Relaxed structures from a DFT study of Re on Si's site in GeSi3 (P-4m2)

They can include metastable forms and reference structures, such as a clean host or a free molecule. Learned potentials proposed many of the starting structures, and made any amorphous part.

A periodic cell (Ge12ReSi35, charge +3), relaxed in r2SCAN:
48
Lattice="-3.8855 -7.7711 -5.4926 3.8855 -7.7711 5.4926 -7.7711 3.8855 5.4926" pbc="T T T"
Si -3.381 -5.83 -3.714
Si -5.649 -5.841 -2.733
Si -2.152 -7.902 -1.556
Si -2.139 -3.746 -1.509
Si -5.837 -7.783 -1.425
Si -5.815 -3.884 -1.433
Si -1.89 -11.727 -1.308
Ge -7.758 -3.952 -0.062
Ge -3.87 -11.674 0.007
Ge -3.948 -7.809 0.039
Ge -3.953 -3.863 0.037
Ge -11.564 -3.827 0.117
Si -0.104 -2.007 1.344
Si -7.933 -1.946 1.259
Si -3.878 -9.742 1.434
Si -0.025 -9.656 1.365
Si -7.785 -5.851 1.395
Si -3.891 -5.835 1.402
Si -0.038 -5.82 1.41
Si -3.997 -1.916 1.406
Si -1.931 -9.699 2.746
Si -9.765 -5.999 2.667
Si -5.847 -5.825 2.731
Si -1.959 -5.816 2.744
Si -5.823 -9.719 2.755
Si -2.021 -1.966 2.751
Si -5.978 -1.943 2.778
Re -9.095 -1.942 3.262
Si -5.832 -11.66 4.095
Si -5.813 -7.764 4.097
Si -1.904 -7.755 4.081
Si -5.819 -3.896 4.093
Si -1.933 -3.893 4.104
Si -5.828 0.01 4.079
Si 1.995 -7.693 4.189
Ge -3.848 -7.711 5.442
Ge -7.824 -3.798 5.364
Ge -7.828 -0.087 5.352
Ge 0.009 -7.744 5.5
Ge -3.869 -3.88 5.486
Ge -3.883 -0.018 5.48
Ge -7.661 -7.835 5.603
Si -3.831 -5.809 6.905
Si 0.12 -5.82 6.923
Si -3.874 -1.948 6.908
Si -1.867 -5.832 8.231
Si -5.812 -5.661 8.177
Si -5.822 -1.939 8.224

A periodic cell (Ge12ReSi35, charge +3, atomic moments summing to 1.7 μB), relaxed in r2SCAN:
48
Lattice="-3.8855 -7.7711 -5.4926 3.8855 -7.7711 5.4926 -7.7711 3.8855 5.4926" pbc="T T T"
Si -5.818 -5.83 -2.726
Si -1.923 -11.667 -1.378
Si -5.824 -7.782 -1.387
Si -1.954 -7.818 -1.387
Si -5.816 -3.889 -1.384
Si -1.941 -3.827 -1.375
Ge -3.868 -11.665 -0.006
Ge -3.906 -7.778 0.015
Ge -11.623 -3.901 0.009
Ge -7.76 -3.905 -0.011
Ge -3.892 -3.89 0.013
Si -0.006 -13.603 1.427
Si -3.878 -9.718 1.443
Si 0.008 -9.693 1.434
Si -7.755 -5.84 1.418
Si -3.872 -5.828 1.431
Si 0.01 -5.821 1.414
Si 0.009 -1.957 1.428
Si -7.722 -1.942 1.376
Si -3.872 -1.946 1.425
Si -5.826 -9.726 2.739
Si -9.696 -5.857 2.728
Si -5.817 -5.839 2.737
Si -1.921 -5.833 2.732
Si -5.812 -1.944 2.749
Si -1.925 -1.947 2.744
Si -1.931 -9.715 2.754
Re -9.678 -1.932 2.775
Si -5.819 -11.663 4.109
Si -5.819 -7.767 4.107
Si -1.915 -7.76 4.113
Si 1.964 -7.753 4.12
Si -5.815 -3.889 4.104
Si -1.925 -3.886 4.115
Si -5.813 -0.001 4.09
Ge -7.741 -7.758 5.5
Ge -3.87 -7.755 5.476
Ge 0.021 -7.767 5.491
Ge -7.752 -3.886 5.481
Ge -3.87 -3.89 5.48
Ge -7.74 0.001 5.473
Ge -3.878 -0.003 5.48
Si -3.865 -5.82 6.917
Si 0.019 -5.832 6.92
Si -3.884 -1.94 6.921
Si -5.808 -5.796 8.229
Si -1.92 -5.821 8.23
Si -5.822 -1.943 8.24

A periodic cell (Ge12ReSi35, charge +1, atomic moments summing to 1.6 μB), relaxed in r2SCAN:
48
Lattice="-3.8855 -7.7711 -5.4926 3.8855 -7.7711 5.4926 -7.7711 3.8855 5.4926" pbc="T T T"
Si -5.852 -5.83 -2.725
Re -1.95 -5.805 -2.695
Si -1.946 -11.669 -1.396
Si -5.836 -7.775 -1.406
Si -1.946 -7.828 -1.392
Si -5.835 -3.874 -1.406
Si -1.944 -3.793 -1.375
Ge -3.913 -7.772 0.016
Ge -7.781 -3.911 -0.012
Ge -3.909 -3.892 0.017
Si -0.026 -13.598 1.408
Si -3.885 -9.725 1.403
Si -0.01 -9.711 1.402
Si -7.76 -5.842 1.391
Si -3.88 -5.832 1.411
Si -0.009 -5.829 1.409
Si -7.77 -1.945 1.406
Si -3.888 -1.938 1.401
Si -0.013 -1.936 1.407
Si -5.831 -9.713 2.738
Si -1.944 -9.709 2.746
Si -9.709 -5.856 2.708
Si -5.828 -5.83 2.742
Si -1.946 -5.826 2.756
Si -5.819 -1.948 2.767
Si -1.946 -1.945 2.753
Si -5.827 -11.654 4.073
Si -5.825 -7.775 4.074
Si -1.936 -7.777 4.088
Si 1.935 -7.75 4.105
Si -5.816 -3.897 4.086
Si -1.938 -3.886 4.089
Si -5.82 0.005 4.08
Ge -0.005 -7.774 5.5
Ge -7.757 -7.742 5.48
Ge -3.89 -7.747 5.479
Ge -7.75 -3.88 5.492
Ge -3.879 -3.884 5.487
Ge 0 -3.886 5.494
Ge -7.747 -0.002 5.493
Ge -3.888 -0.012 5.489
Ge -7.756 3.865 5.48
Si -3.87 -5.82 6.886
Si -0.002 -5.829 6.884
Si -3.887 -1.949 6.892
Si -5.822 -5.786 8.201
Si -1.936 -5.829 8.234
Si -5.829 -1.94 8.226

A periodic cell (Ge12ReSi35, charge -1), relaxed in r2SCAN:
48
Lattice="-3.8855 -7.7711 -5.4926 3.8855 -7.7711 5.4926 -7.7711 3.8855 5.4926" pbc="T T T"
Si -5.817 -5.833 -2.745
Re -1.953 -5.817 -2.729
Si -1.922 -11.649 -1.405
Si -5.803 -7.763 -1.395
Si -1.923 -7.738 -1.403
Si -5.81 -3.895 -1.401
Si -1.916 -3.906 -1.389
Ge -3.861 -11.656 0.013
Ge -7.754 -7.767 0.003
Ge -3.861 -7.782 0.027
Ge 0.009 -7.79 0.015
Ge -7.754 -3.88 0.002
Ge -3.865 -3.879 0.021
Si 0.029 -13.611 1.425
Si -3.882 -9.726 1.431
Si 0.025 -9.729 1.42
Si -7.759 -5.824 1.401
Si -3.877 -5.824 1.413
Si 0.014 -5.824 1.394
Si -7.805 -1.944 1.437
Si -3.881 -1.942 1.434
Si 0.021 -1.929 1.424
Si -1.92 -5.82 2.744
Si -5.828 -9.723 2.765
Si -1.921 -9.72 2.757
Si -9.694 -5.81 2.751
Si -5.819 -5.827 2.753
Si 1.942 -5.827 2.752
Si -5.833 -1.941 2.763
Si -1.921 -1.935 2.766
Si -5.82 -11.668 4.095
Si -5.813 -7.768 4.09
Si -1.918 -7.764 4.076
Si 1.956 -7.777 4.089
Si -5.818 -3.887 4.097
Si -1.922 -3.886 4.096
Si -5.815 0.002 4.09
Ge -7.752 -7.766 5.497
Ge -3.858 -7.78 5.491
Ge 0.016 -7.783 5.505
Ge -3.873 -3.891 5.503
Ge -7.747 0.025 5.504
Ge -7.76 3.869 5.496
Si -3.877 -5.84 6.894
Si 0.009 -5.837 6.899
Si -3.881 -1.942 6.901
Si -5.806 -5.845 8.247
Si -1.934 -5.832 8.241

A periodic cell (Ge12ReSi35, atomic moments summing to 0.8 μB), relaxed in r2SCAN:
48
Lattice="-3.8855 -7.7711 -5.4926 3.8855 -7.7711 5.4926 -7.7711 3.8855 5.4926" pbc="T T T"
Si -5.834 -5.826 -2.753
Re -1.944 -5.822 -2.716
Si -1.943 -11.654 -1.407
Si -5.837 -7.765 -1.417
Si -1.948 -7.789 -1.385
Si -5.826 -3.888 -1.409
Si -1.934 -3.864 -1.377
Ge -3.879 -11.652 0.002
Ge -0.002 -11.645 -0.003
Ge -3.915 -7.761 0.011
Ge -7.762 -3.892 -0.004
Ge -3.894 -3.876 0.015
Si 0.008 -13.615 1.402
Si -3.889 -9.715 1.402
Si 0.004 -9.723 1.408
Si -7.768 -5.833 1.391
Si -3.885 -5.819 1.408
Si -0.002 -5.84 1.404
Si -7.786 -1.928 1.4
Si -3.893 -1.933 1.411
Si -0.006 -1.939 1.404
Si -5.834 -9.716 2.745
Si -1.942 -9.717 2.745
Si -9.714 -5.83 2.725
Si -5.832 -5.827 2.744
Si 1.94 -5.821 2.742
Si -1.942 -5.827 2.752
Si -5.83 -1.943 2.754
Si -1.943 -1.942 2.75
Si -5.817 -11.659 4.082
Si -5.841 -7.771 4.078
Si -1.941 -7.777 4.085
Si 1.934 -7.758 4.095
Si -5.822 -3.888 4.087
Si -1.935 -3.885 4.088
Si -5.825 0.002 4.081
Ge -0.006 -7.771 5.501
Ge -3.897 -7.742 5.477
Ge -7.762 -3.899 5.496
Ge -3.88 -3.886 5.488
Ge -7.747 -0.006 5.502
Ge -3.887 -0.002 5.489
Ge -7.759 3.858 5.475
Si -3.886 -5.821 6.894
Si -0.005 -5.825 6.89
Si -3.889 -1.944 6.889
Si -5.826 -5.821 8.235
Si -1.943 -5.828 8.237

A periodic cell (Ge12ReSi35, charge +2, atomic moments summing to 2.2 μB), relaxed in r2SCAN:
48
Lattice="-3.8855 -7.7711 -5.4926 3.8855 -7.7711 5.4926 -7.7711 3.8855 5.4926" pbc="T T T"
Si -5.83 -5.83 -2.718
Re -1.923 -5.81 -2.7
Si -1.931 -11.669 -1.382
Si -5.823 -7.782 -1.391
Si -1.938 -7.828 -1.386
Si -5.818 -3.88 -1.388
Si -1.932 -3.807 -1.367
Ge -3.871 -11.664 0.002
Ge -3.9 -7.774 0.018
Ge -11.628 -3.908 -0.001
Ge -7.764 -3.908 -0.007
Ge -3.892 -3.89 0.02
Si -0.011 -13.603 1.418
Si -3.877 -9.723 1.425
Si 0.005 -9.705 1.423
Si -7.752 -5.843 1.405
Si -3.869 -5.832 1.426
Si 0.012 -5.827 1.419
Si -7.734 -1.943 1.393
Si -3.873 -1.94 1.416
Si 0.006 -1.946 1.422
Si -5.822 -9.721 2.745
Si -9.694 -5.859 2.72
Si -5.817 -5.833 2.743
Si -1.923 -5.831 2.748
Si -1.933 -9.713 2.753
Si -5.806 -1.947 2.767
Si -1.929 -1.948 2.752
Si -5.816 -11.661 4.098
Si -5.816 -7.77 4.095
Si -1.917 -7.769 4.106
Si 1.956 -7.753 4.116
Si -5.81 -3.894 4.101
Si -1.924 -3.887 4.104
Si -5.811 0.001 4.094
Ge -3.873 -7.751 5.48
Ge 0.018 -7.768 5.5
Ge -7.745 -7.749 5.492
Ge -7.741 -3.884 5.497
Ge -3.865 -3.888 5.486
Ge -7.735 -0.002 5.494
Ge -3.875 -0.008 5.489
Si -3.861 -5.82 6.903
Si 0.013 -5.83 6.91
Si -3.876 -1.946 6.907
Si -5.807 -5.791 8.219
Si -1.925 -5.828 8.24
Si -5.813 -1.943 8.237

A periodic cell (Ge12ReSi35, charge +3), relaxed in r2SCAN:
48
Lattice="-3.8855 -7.7711 -5.4926 3.8855 -7.7711 5.4926 -7.7711 3.8855 5.4926" pbc="T T T"
Si -5.85 -5.989 -2.812
Si -2.029 -11.634 -1.49
Si -5.728 -3.907 -1.473
Si -2.04 -3.89 -1.518
Si -1.946 -7.859 -1.362
Si -5.858 -7.841 -1.341
Ge -7.738 -3.955 -0.074
Ge -3.897 -7.785 0
Ge -3.871 -3.89 -0.001
Ge -0.034 -3.92 -0.046
Ge 0.007 -15.048 0.317
Si -7.684 -1.984 1.337
Si -3.864 -9.739 1.406
Si -0.027 -5.879 1.404
Si -7.766 -5.848 1.394
Si -3.867 -5.836 1.395
Si -3.89 -1.944 1.424
Si -0.059 -1.833 1.361
Si 0.052 -9.855 1.565
Re 0.015 -12.812 1.838
Si -9.666 -2.119 2.64
Si -5.82 -9.718 2.724
Si -9.747 -5.808 2.652
Si -5.812 -5.79 2.698
Si -1.953 -1.957 2.738
Si -1.956 -9.704 2.771
Si -1.948 -5.837 2.751
Si -5.823 -1.963 2.766
Si -5.716 -7.75 3.991
Si -1.946 -7.762 4.117
Si -5.819 -3.909 4.099
Si -1.943 -3.902 4.096
Si -5.851 -0.002 4.086
Si -5.885 -11.571 4.193
Si 1.994 -7.643 4.24
Ge -7.743 -7.789 5.22
Ge -3.888 -7.757 5.517
Ge -0.017 -7.765 5.52
Ge -7.757 -4.016 5.502
Ge -3.882 -3.893 5.483
Ge -0.003 -3.889 5.487
Ge -3.929 -0.023 5.504
Si -3.881 -5.814 6.918
Si -0.074 -5.811 6.929
Si -3.884 -1.968 6.898
Si -5.827 -1.946 8.213
Si -1.999 -5.77 8.326
Si -5.748 -5.734 8.342

A periodic cell (Ge12ReSi35, charge +3, atomic moments summing to 1.7 μB), relaxed in r2SCAN:
48
Lattice="-3.8855 -7.7711 -5.4926 3.8855 -7.7711 5.4926 -7.7711 3.8855 5.4926" pbc="T T T"
Si -5.863 -5.827 -2.716
Si -1.959 -11.655 -1.401
Si -5.829 -7.788 -1.382
Si -1.944 -7.792 -1.391
Si -5.819 -3.867 -1.388
Si -1.948 -3.868 -1.393
Ge -3.879 -7.782 -0.015
Ge -7.764 -3.888 -0.02
Ge -3.877 -3.875 -0.015
Re 0.004 -13.617 1.387
Si -3.879 -9.707 1.432
Si -0.003 -9.694 1.43
Si -7.769 -5.828 1.415
Si -3.873 -5.819 1.421
Si -0.002 -5.832 1.404
Si -0.004 -1.972 1.423
Si -7.753 -1.941 1.391
Si -3.883 -1.943 1.42
Si -5.829 -9.715 2.731
Si -1.939 -9.701 2.747
Si -9.708 -5.841 2.727
Si -5.819 -5.828 2.724
Si -1.933 -5.83 2.732
Si -5.821 -1.94 2.732
Si -1.944 -1.949 2.738
Si -9.668 -1.941 2.759
Si -5.802 -11.658 4.077
Si -5.795 -7.768 4.078
Si -1.937 -7.766 4.104
Si 1.924 -7.772 4.09
Si -5.83 -3.879 4.093
Si -1.947 -3.881 4.102
Si -5.834 -0.005 4.089
Ge -7.766 3.815 5.447
Ge -3.875 -7.758 5.473
Ge 0.003 -7.766 5.48
Ge -7.759 -7.724 5.464
Ge -7.764 -3.883 5.476
Ge -3.89 -3.889 5.465
Ge -0.003 -3.877 5.475
Ge -7.767 -0.015 5.473
Ge -3.9 -0.008 5.47
Si -3.888 -5.826 6.91
Si -0.007 -5.828 6.895
Si -3.895 -1.942 6.92
Si -5.825 -5.824 8.225
Si -1.941 -5.826 8.229
Si -5.836 -1.945 8.225

A periodic cell (Ge12ReSi35, charge +1, atomic moments summing to 1.7 μB), relaxed in r2SCAN:
48
Lattice="-3.8855 -7.7711 -5.4926 3.8855 -7.7711 5.4926 -7.7711 3.8855 5.4926" pbc="T T T"
Si -5.846 -5.829 -2.725
Si -1.963 -11.657 -1.417
Si -5.826 -7.794 -1.386
Si -1.954 -7.799 -1.391
Si -5.812 -3.861 -1.392
Si -1.95 -3.867 -1.396
Ge -3.892 -11.644 -0.004
Ge -3.887 -7.77 0.015
Ge -7.761 -3.898 -0.001
Ge -3.878 -3.879 0.013
Re -0.002 -13.612 1.366
Si -3.883 -9.714 1.401
Si 0.001 -9.693 1.44
Si -7.763 -5.831 1.4
Si -3.879 -5.824 1.4
Si -0.004 -5.832 1.409
Si -0.004 -1.969 1.437
Si -7.753 -1.941 1.377
Si -3.89 -1.94 1.406
Si -5.832 -9.713 2.733
Si -9.701 -5.825 2.742
Si -5.82 -5.817 2.741
Si -1.944 -5.824 2.749
Si -1.95 -9.705 2.754
Si -9.683 -1.948 2.755
Si -5.829 -1.941 2.75
Si -1.955 -1.945 2.755
Si -5.799 -11.656 4.066
Si -5.793 -7.77 4.065
Si -1.939 -7.765 4.087
Si 1.916 -7.772 4.078
Si -5.822 -3.884 4.083
Si -1.947 -3.885 4.089
Si -5.822 0.001 4.081
Ge -7.768 3.804 5.448
Ge -3.873 -7.767 5.491
Ge -0.008 -7.779 5.498
Ge -7.763 -7.706 5.459
Ge -7.764 -3.878 5.479
Ge -3.887 -3.885 5.49
Ge -7.762 -0.013 5.479
Ge -3.895 0.002 5.5
Si -3.876 -5.826 6.881
Si -0.004 -5.823 6.867
Si -3.887 -1.949 6.886
Si -5.809 -5.837 8.232
Si -1.935 -5.836 8.234
Si -5.826 -1.943 8.229

A periodic cell (Ge12ReSi35, charge -1), relaxed in r2SCAN:
48
Lattice="-3.8855 -7.7711 -5.4926 3.8855 -7.7711 5.4926 -7.7711 3.8855 5.4926" pbc="T T T"
Si -5.769 -5.811 -2.759
Si -1.951 -9.685 -2.74
Si -1.976 -5.804 -2.746
Si -1.949 -11.628 -1.41
Si -1.945 -7.761 -1.392
Si -5.834 -7.745 -1.389
Si -5.833 -3.876 -1.39
Si -1.94 -3.855 -1.393
Ge -3.88 -11.641 0.016
Ge -7.775 -7.765 0.029
Ge -3.882 -7.762 0.016
Ge -0.006 -7.771 0.017
Ge -7.772 -3.861 0.019
Ge -3.879 -3.855 0.008
Ge -0.001 -3.863 0.015
Re 0.02 -13.6 1.392
Si -3.883 -9.7 1.417
Si -0.007 -9.722 1.428
Si -7.777 -5.81 1.412
Si -3.872 -5.802 1.398
Si 0.009 -5.817 1.409
Si -7.785 -1.925 1.429
Si -3.884 -1.927 1.423
Si -0.009 -1.914 1.426
Si 1.938 -9.713 2.748
Si -5.813 -5.8 2.737
Si -5.827 -9.703 2.754
Si -1.946 -9.703 2.774
Si -1.935 -5.812 2.761
Si 1.934 -5.821 2.77
Si -5.831 -1.92 2.757
Si -1.942 -1.916 2.773
Si -5.823 -11.65 4.08
Si -1.94 -7.757 4.105
Si 1.925 -7.78 4.088
Si -5.821 -7.744 4.073
Si -5.834 -3.87 4.093
Si -1.936 -3.865 4.098
Si -5.827 0.023 4.094
Ge -7.773 -7.775 5.488
Ge -3.889 -7.767 5.505
Ge 0.002 -7.759 5.515
Ge 3.874 -7.76 5.481
Ge -3.887 -3.871 5.504
Si -3.89 -5.82 6.898
Si 0.024 -5.817 6.909
Si -3.898 -1.937 6.917
Si -1.931 -5.817 8.229

A periodic cell (Ge12ReSi35, atomic moments summing to 0.9 μB), relaxed in r2SCAN:
48
Lattice="-3.8855 -7.7711 -5.4926 3.8855 -7.7711 5.4926 -7.7711 3.8855 5.4926" pbc="T T T"
Si -1.945 -9.706 -2.751
Si -5.809 -5.835 -2.736
Si -1.962 -5.819 -2.741
Si -1.957 -11.647 -1.412
Si -5.823 -7.791 -1.393
Si -1.944 -7.784 -1.401
Si -5.832 -3.875 -1.396
Si -1.951 -3.862 -1.398
Ge -3.879 -7.776 0.009
Ge -7.773 -3.882 0.007
Ge -3.887 -3.874 0.002
Re -0.003 -13.604 1.359
Si -3.882 -9.716 1.404
Si -0.003 -9.704 1.425
Si -7.772 -5.828 1.399
Si -3.878 -5.823 1.39
Si 0 -5.835 1.402
Si -0.004 -1.958 1.412
Si -7.776 -1.944 1.413
Si -3.885 -1.94 1.404
Si -5.83 -9.719 2.74
Si -5.819 -5.822 2.736
Si 1.94 -5.823 2.743
Si -5.827 -1.947 2.746
Si -1.947 -9.708 2.76
Si -1.943 -5.829 2.75
Si -1.945 -1.946 2.751
Si -5.818 -11.665 4.073
Si -5.8 -7.77 4.068
Si -1.946 -7.768 4.096
Si 1.911 -7.771 4.076
Si -5.829 -3.889 4.084
Si -1.946 -3.886 4.09
Si -5.823 -0.004 4.078
Ge -3.884 -7.779 5.506
Ge -0.008 -7.769 5.503
Ge -7.761 -7.733 5.461
Ge -7.771 -3.885 5.489
Ge -3.891 -3.89 5.494
Ge -0.006 -3.885 5.498
Ge -7.766 -0.014 5.481
Ge -3.891 -0.001 5.5
Si -3.887 -5.832 6.89
Si 0.005 -5.827 6.896
Si -3.889 -1.95 6.892
Si -5.826 -5.832 8.236
Si -1.94 -5.837 8.231
Ge -3.9 -3.929 10.948

A periodic cell (Ge12ReSi35, charge +2, atomic moments summing to 1.1 μB), relaxed in r2SCAN:
48
Lattice="-3.8855 -7.7711 -5.4926 3.8855 -7.7711 5.4926 -7.7711 3.8855 5.4926" pbc="T T T"
Si -1.945 -9.697 -2.746
Si -5.847 -5.816 -2.721
Si -1.955 -11.631 -1.389
Si -5.83 -7.764 -1.37
Si -1.952 -7.771 -1.382
Si -5.816 -3.857 -1.379
Si -1.949 -3.842 -1.389
Ge -3.888 -11.626 0.007
Ge -7.784 -7.755 0.011
Ge -3.884 -7.753 0.012
Ge 0 -7.739 0.003
Ge -7.763 -3.87 0.001
Ge -3.876 -3.861 0.008
Re 0.004 -13.575 1.4
Si -3.881 -9.688 1.431
Si -0.014 -9.675 1.448
Si -7.773 -5.807 1.423
Si -3.877 -5.802 1.426
Si -0.003 -5.804 1.425
Si -7.748 -1.922 1.401
Si -3.886 -1.924 1.425
Si -0.014 -1.94 1.442
Si -5.822 -5.799 2.743
Si -5.827 -9.691 2.753
Si -1.952 -9.688 2.772
Si -1.939 -5.805 2.759
Si 1.94 -5.806 2.757
Si -9.678 -1.922 2.764
Si -5.821 -1.919 2.759
Si -1.955 -1.924 2.767
Si -5.806 -11.638 4.087
Si 1.919 -7.752 4.105
Si -5.801 -7.742 4.09
Si -1.943 -7.747 4.113
Si -5.83 -3.862 4.104
Si -1.947 -3.863 4.114
Si -5.829 0.021 4.103
Ge -0.008 -7.75 5.508
Ge -7.761 -7.7 5.485
Ge -3.88 -7.743 5.5
Ge -3.89 -3.86 5.494
Ge -7.767 0.013 5.492
Ge -7.766 3.853 5.475
Si -3.887 -5.803 6.909
Si -0.008 -5.804 6.902
Si -3.89 -1.924 6.927
Si -5.828 -5.801 8.234
Si -1.944 -5.811 8.246

A periodic cell (Ge24ReSi71, charge +1, atomic moments summing to 1.6 μB), relaxed in r2SCAN:
96
Lattice="7.7711 0 -10.9852 3.8855 11.6566 -5.4926 7.7711 3.8855 10.9852" pbc="T T T"
Si 9.714 7.771 -12.394
Si 13.604 11.621 -12.376
Si 9.71 11.653 -12.394
Ge 11.657 7.774 -10.995
Ge 11.638 11.662 -10.977
Si 7.739 1.948 -9.597
Si 7.765 5.837 -9.59
Si 11.664 5.838 -9.585
Si 7.769 9.713 -9.588
Si 11.661 9.708 -9.58
Si 15.546 13.602 -9.575
Si 9.713 5.855 -8.262
Re 9.717 1.944 -8.241
Si 9.709 9.719 -8.247
Si 13.601 9.719 -8.239
Si 5.819 3.893 -6.901
Si 9.716 3.922 -6.886
Si 5.829 7.774 -6.9
Si 9.718 7.781 -6.893
Si 13.604 7.773 -6.901
Si 5.829 11.661 -6.907
Si 9.726 11.662 -6.901
Si 13.603 11.659 -6.898
Ge 7.748 3.884 -5.485
Ge 11.683 3.885 -5.483
Ge 7.771 7.769 -5.501
Ge 11.663 7.775 -5.5
Ge 7.768 11.635 -5.507
Ge 11.662 11.653 -5.494
Ge 15.544 11.657 -5.496
Si 3.885 1.944 -4.101
Si 7.775 1.944 -4.085
Si 3.883 5.832 -4.097
Si 7.775 5.837 -4.088
Si 11.655 5.841 -4.09
Si 3.88 9.707 -4.095
Si 7.78 9.705 -4.091
Si 11.662 9.711 -4.091
Si 15.546 9.715 -4.095
Si 11.671 13.601 -4.105
Si 15.541 13.595 -4.092
Si 5.824 1.945 -2.754
Si 5.821 5.823 -2.754
Si 13.607 5.827 -2.756
Si 5.829 9.692 -2.769
Si 9.72 9.713 -2.75
Si 13.607 9.719 -2.751
Si 17.484 13.599 -2.75
Si 9.717 1.945 -2.745
Si 9.715 5.827 -2.748
Si 9.745 13.602 -2.736
Si 13.602 13.604 -2.746
Si 1.944 3.885 -1.415
Si 5.84 3.882 -1.407
Si 9.718 3.887 -1.406
Si 13.587 3.89 -1.41
Si 5.833 7.762 -1.404
Si 9.718 7.771 -1.411
Si 13.585 7.77 -1.416
Si 9.723 11.654 -1.409
Si 13.6 11.66 -1.41
Ge 3.882 3.91 -0.014
Ge 7.777 3.893 -0.002
Ge 11.655 3.882 0.003
Ge 7.777 7.771 -0.008
Ge 11.655 7.774 -0.001
Ge 15.543 7.793 -0.021
Ge 7.799 11.661 0.012
Ge 11.662 11.655 -0.003
Ge 15.542 11.662 -0.011
Si 3.925 1.944 1.386
Si 7.775 5.833 1.4
Si 11.645 5.829 1.393
Si 7.77 9.702 1.404
Si 11.658 9.715 1.4
Si 11.66 13.596 1.398
Si 5.833 5.833 2.742
Si 9.712 5.83 2.749
Si 9.718 9.717 2.741
Si 13.6 9.718 2.743
Si 9.725 13.598 2.746
Si 13.601 13.599 2.742
Si 13.576 5.83 2.758
Si 5.839 3.893 4.084
Si 9.714 3.888 4.089
Si 9.71 7.774 4.084
Si 9.712 11.656 4.085
Ge 7.775 3.884 5.494
Ge 11.656 3.885 5.489
Ge 7.772 7.774 5.489
Ge 11.651 7.776 5.489
Ge 11.656 11.656 5.482
Ge 11.659 15.525 5.477
Si 7.776 5.83 6.887
Si 9.717 5.83 8.23
Si 9.715 9.717 8.234

A periodic cell (Ge24ReSi71, charge -1), relaxed in r2SCAN:
96
Lattice="7.7711 0 -10.9852 3.8855 11.6566 -5.4926 7.7711 3.8855 10.9852" pbc="T T T"
Si 9.725 9.715 -13.73
Si 9.718 7.771 -12.386
Si 9.719 11.659 -12.389
Si 13.599 11.669 -12.406
Ge 7.774 7.769 -10.982
Ge 11.662 7.771 -10.981
Ge 11.661 11.65 -10.983
Si 7.789 1.947 -9.563
Si 7.777 5.826 -9.581
Si 11.649 5.825 -9.585
Si 7.772 9.714 -9.583
Si 11.655 9.712 -9.576
Si 15.541 13.594 -9.587
Re 9.718 1.941 -8.234
Si 5.835 5.825 -8.236
Si 9.714 5.838 -8.234
Si 5.83 9.715 -8.238
Si 9.715 9.716 -8.239
Si 13.603 9.711 -8.238
Si 5.835 3.881 -6.894
Si 9.716 3.871 -6.913
Si 5.83 7.77 -6.895
Si 9.711 7.779 -6.897
Si 13.596 7.766 -6.896
Si 5.829 11.653 -6.891
Si 9.714 11.655 -6.903
Si 13.6 11.658 -6.899
Ge 3.891 0.001 -5.495
Ge 3.893 3.882 -5.492
Ge 7.779 3.89 -5.49
Ge 11.653 3.887 -5.489
Ge 3.887 7.773 -5.489
Ge 7.773 7.768 -5.491
Ge 11.653 7.768 -5.491
Ge 7.776 11.656 -5.493
Ge 11.655 11.661 -5.496
Ge 15.543 11.656 -5.493
Si 3.887 1.94 -4.086
Si 7.769 1.941 -4.095
Si 3.887 5.826 -4.091
Si 7.769 5.83 -4.084
Si 11.667 5.827 -4.082
Si 3.894 9.718 -4.093
Si 7.768 9.71 -4.092
Si 11.652 9.716 -4.095
Si 15.545 9.713 -4.09
Si 11.668 13.599 -4.086
Si 15.553 13.598 -4.087
Si 9.712 1.943 -2.752
Si 13.596 9.72 -2.754
Si 9.722 13.598 -2.751
Si 1.946 1.943 -2.738
Si 5.833 1.942 -2.747
Si 1.946 5.827 -2.744
Si 5.83 5.828 -2.746
Si 9.717 5.829 -2.745
Si 13.606 5.833 -2.739
Si 5.83 9.705 -2.744
Si 9.711 9.718 -2.749
Si 13.61 13.6 -2.745
Si 1.944 3.889 -1.399
Si 5.83 3.889 -1.41
Si 9.717 3.883 -1.404
Si 13.6 3.878 -1.41
Si 5.827 7.764 -1.405
Si 9.714 7.774 -1.405
Si 13.6 7.782 -1.407
Si 9.712 11.659 -1.402
Si 13.602 11.657 -1.402
Ge 3.892 3.882 -0.003
Ge 7.771 3.882 -0.002
Ge 11.66 3.886 0.001
Ge 15.539 3.894 -0.001
Ge 7.77 7.772 0
Ge 11.658 7.766 0
Ge 15.54 7.77 -0.002
Ge 7.766 11.65 0
Ge 11.654 11.652 -0.001
Si 3.871 1.941 1.417
Si 7.762 5.826 1.401
Si 11.647 5.825 1.41
Si 7.78 9.71 1.409
Si 11.662 9.709 1.406
Si 11.657 13.596 1.402
Si 5.82 5.823 2.745
Si 9.703 5.828 2.747
Si 13.593 5.828 2.743
Si 9.709 13.595 2.739
Si 9.72 9.709 2.752
Si 5.824 3.88 4.089
Si 9.714 3.886 4.093
Si 9.717 7.768 4.097
Si 9.718 11.656 4.089
Ge 7.766 3.884 5.491
Ge 7.769 7.768 5.494
Si 7.776 5.825 6.9
